Relaxed structures: Pm-3m FeCo(110) on Pmmn CuTe(001)

7 cells of FeCo(110) on 6 of CuTe(001), with [1-10] along [010]; the film is strained by −0.4% and −3.2% in the plane and +1.9% along its normal. The learned potential PET-MAD placed the film on the substrate, for up to three pairs of terminations. DFT then relaxed up to 6 Å on each side of the interface, with the rest of the substrate held and the rest of the film rigid, and the same atoms of each slab alone.

The strained slab of Pm-3m FeCo(110) alone (42 Co and 42 Fe atoms), relaxed in r2SCAN+rVV10:
84
Lattice="0 3.9844 0 -19.1692 0 0 0 0 24" pbc="T T F"
Fe -19.079 1.525 6.944
Fe -16.341 1.525 6.944
Fe -13.602 1.525 6.944
Fe -10.864 1.525 6.944
Fe -8.126 1.525 6.944
Fe -5.387 1.525 6.944
Fe -2.649 1.525 6.944
Co -17.71 3.517 7.058
Co -14.972 3.517 7.058
Co -12.233 3.517 7.058
Co -9.495 3.517 7.058
Co -6.756 3.517 7.058
Co -4.018 3.517 7.058
Co -1.279 3.517 7.058
Co -17.71 1.525 8.988
Co -14.972 1.525 8.988
Co -12.233 1.525 8.988
Co -9.495 1.525 8.988
Co -6.756 1.525 8.988
Co -4.018 1.525 8.988
Co -1.279 1.525 8.988
Fe -19.079 3.517 8.969
Fe -16.341 3.517 8.969
Fe -13.602 3.517 8.969
Fe -10.864 3.517 8.969
Fe -8.126 3.517 8.969
Fe -5.387 3.517 8.969
Fe -2.649 3.517 8.969
Fe -19.079 1.523 11.003
Fe -16.341 1.523 11.003
Fe -13.602 1.523 11.003
Fe -10.864 1.523 11.003
Fe -8.126 1.523 11.003
Fe -5.387 1.523 11.003
Fe -2.649 1.523 11.003
Co -17.71 3.515 11.01
Co -14.972 3.515 11.01
Co -12.233 3.515 11.01
Co -9.495 3.515 11.01
Co -6.756 3.515 11.01
Co -4.018 3.515 11.01
Co -1.279 3.515 11.01
Co -17.71 1.522 13.019
Co -14.972 1.522 13.019
Co -12.233 1.522 13.019
Co -9.495 1.522 13.019
Co -6.756 1.522 13.019
Co -4.018 1.522 13.019
Co -1.279 1.522 13.019
Fe -19.079 3.514 13.019
Fe -16.341 3.514 13.019
Fe -13.602 3.514 13.019
Fe -10.864 3.514 13.019
Fe -8.126 3.514 13.019
Fe -5.387 3.514 13.019
Fe -2.649 3.514 13.019
Fe -19.079 1.522 15.058
Fe -16.341 1.522 15.058
Fe -13.602 1.522 15.058
Fe -10.864 1.522 15.058
Fe -8.126 1.522 15.058
Fe -5.387 1.522 15.058
Fe -2.649 1.522 15.058
Co -17.71 3.514 15.058
Co -14.972 3.514 15.058
Co -12.233 3.514 15.058
Co -9.495 3.514 15.058
Co -6.756 3.514 15.058
Co -4.018 3.514 15.058
Co -1.279 3.514 15.058
Co -17.71 1.522 17.096
Co -14.972 1.522 17.096
Co -12.233 1.522 17.096
Co -9.495 1.522 17.096
Co -6.756 1.522 17.096
Co -4.018 1.522 17.096
Co -1.279 1.522 17.096
Fe -19.079 3.514 17.096
Fe -16.341 3.514 17.096
Fe -13.602 3.514 17.096
Fe -10.864 3.514 17.096
Fe -8.126 3.514 17.096
Fe -5.387 3.514 17.096
Fe -2.649 3.514 17.096
